Relaxed structures: W(110) on ZrO2(001) (tetragonal zirconia structure)

The metal film is strained to fit the substrate, and the learned potential PET-MAD placed it. DFT then relaxed the substrate's upper half and the film's two nearest planes, with the rest of the film rigid.

The substrate's slab alone (56 O and 28 Zr atoms), relaxed in r2SCAN+rVV10:
84
Lattice="3.5935 7.187 0 -10.7805 3.5935 0 0 0 29.4668" pbc="T T F"
O -9.019 3.592 5.5
O -5.426 3.592 5.5
O -1.832 3.592 5.5
O 1.761 3.592 5.5
O -5.426 7.185 5.5
O -1.832 7.185 5.5
O 1.761 7.185 5.5
Zr -7.224 3.592 6.444
Zr -3.631 3.592 6.444
Zr -0.037 3.592 6.444
Zr -7.224 7.185 6.444
Zr -3.631 7.185 6.444
Zr -0.037 7.185 6.444
Zr 3.556 7.185 6.444
O -3.624 1.795 7.387
O -0.031 1.795 7.387
O -7.218 5.389 7.387
O -3.624 5.389 7.387
O -0.031 5.389 7.387
O -7.218 8.982 7.387
O -3.624 8.982 7.387
O -9.005 3.592 8.101
O -5.412 3.592 8.101
O -1.819 3.592 8.101
O 1.775 3.592 8.101
O -5.412 7.186 8.101
O -1.818 7.186 8.101
O 1.775 7.186 8.101
Zr -5.389 1.796 9.085
Zr -1.796 1.796 9.085
Zr -8.983 5.389 9.085
Zr -5.389 5.389 9.085
Zr -1.796 5.389 9.085
Zr 1.798 5.389 9.085
Zr -5.389 8.983 9.085
O -3.594 1.797 10.118
O 0 1.797 10.118
O -7.187 5.39 10.118
O -3.594 5.39 10.118
O 0 5.39 10.118
O -7.187 8.984 10.118
O -3.594 8.984 10.118
O -8.985 3.593 10.73
O -5.391 3.593 10.73
O -1.798 3.593 10.73
O 1.796 3.593 10.73
O -5.391 7.187 10.73
O -1.798 7.187 10.73
O 1.796 7.187 10.73
Zr -7.188 3.588 11.728
Zr -3.595 3.588 11.728
Zr -0.001 3.588 11.728
Zr -7.188 7.181 11.728
Zr -3.595 7.181 11.728
Zr -0.001 7.181 11.728
Zr -7.188 10.775 11.728
O -3.599 1.791 12.699
O -0.005 1.791 12.699
O -7.192 5.385 12.699
O -3.599 5.385 12.699
O -0.005 5.385 12.699
O -7.192 8.978 12.699
O -3.599 8.978 12.699
O -8.995 3.587 13.439
O -5.401 3.587 13.439
O -1.808 3.587 13.439
O 1.786 3.587 13.439
O -5.401 7.181 13.439
O -1.808 7.181 13.439
O 1.786 7.181 13.439
Zr -1.816 1.79 14.374
Zr -9.003 5.384 14.374
Zr -5.41 5.384 14.374
Zr -1.816 5.384 14.374
Zr 1.777 5.384 14.374
Zr -5.41 8.977 14.374
Zr -1.816 8.977 14.374
O -3.611 1.79 15.314
O -0.018 1.79 15.314
O -7.205 5.384 15.314
O -3.611 5.384 15.314
O -0.018 5.384 15.314
O -7.205 8.977 15.314
O -3.611 8.977 15.314

The strained film alone (52 W atoms), relaxed in r2SCAN+rVV10:
52
Lattice="3.5935 7.187 0 -10.7805 3.5935 0 0 0 29.4668" pbc="T T F"
W -3.755 2.154 17.59
W -8.178 2.983 17.591
W -1.268 3.259 17.591
W -5.69 4.089 17.591
W 1.22 4.365 17.591
W -10.113 4.918 17.59
W -3.203 5.194 17.591
W -7.625 6.024 17.591
W -0.715 6.3 17.591
W -5.138 7.129 17.591
W 1.773 7.406 17.59
W -2.65 8.235 17.591
W -7.072 9.064 17.591
W -1.545 1.738 19.764
W -5.967 2.567 19.764
W 0.943 2.844 19.764
W -3.48 3.673 19.764
W -7.902 4.502 19.764
W -0.992 4.779 19.764
W -5.415 5.608 19.764
W 1.496 5.884 19.764
W -2.927 6.714 19.764
W -7.35 7.543 19.764
W -0.439 7.819 19.764
W -4.862 8.649 19.764
W -6.797 10.584 19.764
W -3.756 2.153 22.023
W -8.179 2.982 22.023
W -1.268 3.258 22.023
W -5.691 4.088 22.023
W 1.219 4.364 22.023
W -10.114 4.917 22.023
W -3.203 5.193 22.023
W -7.626 6.023 22.023
W -0.716 6.299 22.023
W -5.138 7.128 22.023
W 1.772 7.405 22.023
W -2.651 8.234 22.023
W -7.073 9.063 22.023
W -1.545 1.738 24.258
W -5.968 2.567 24.258
W 0.943 2.844 24.258
W -3.48 3.673 24.258
W -7.902 4.502 24.258
W -0.992 4.779 24.258
W -5.415 5.608 24.258
W 1.496 5.884 24.258
W -2.927 6.714 24.258
W -7.35 7.543 24.258
W -0.439 7.819 24.258
W -4.862 8.649 24.258
W -6.797 10.584 24.258
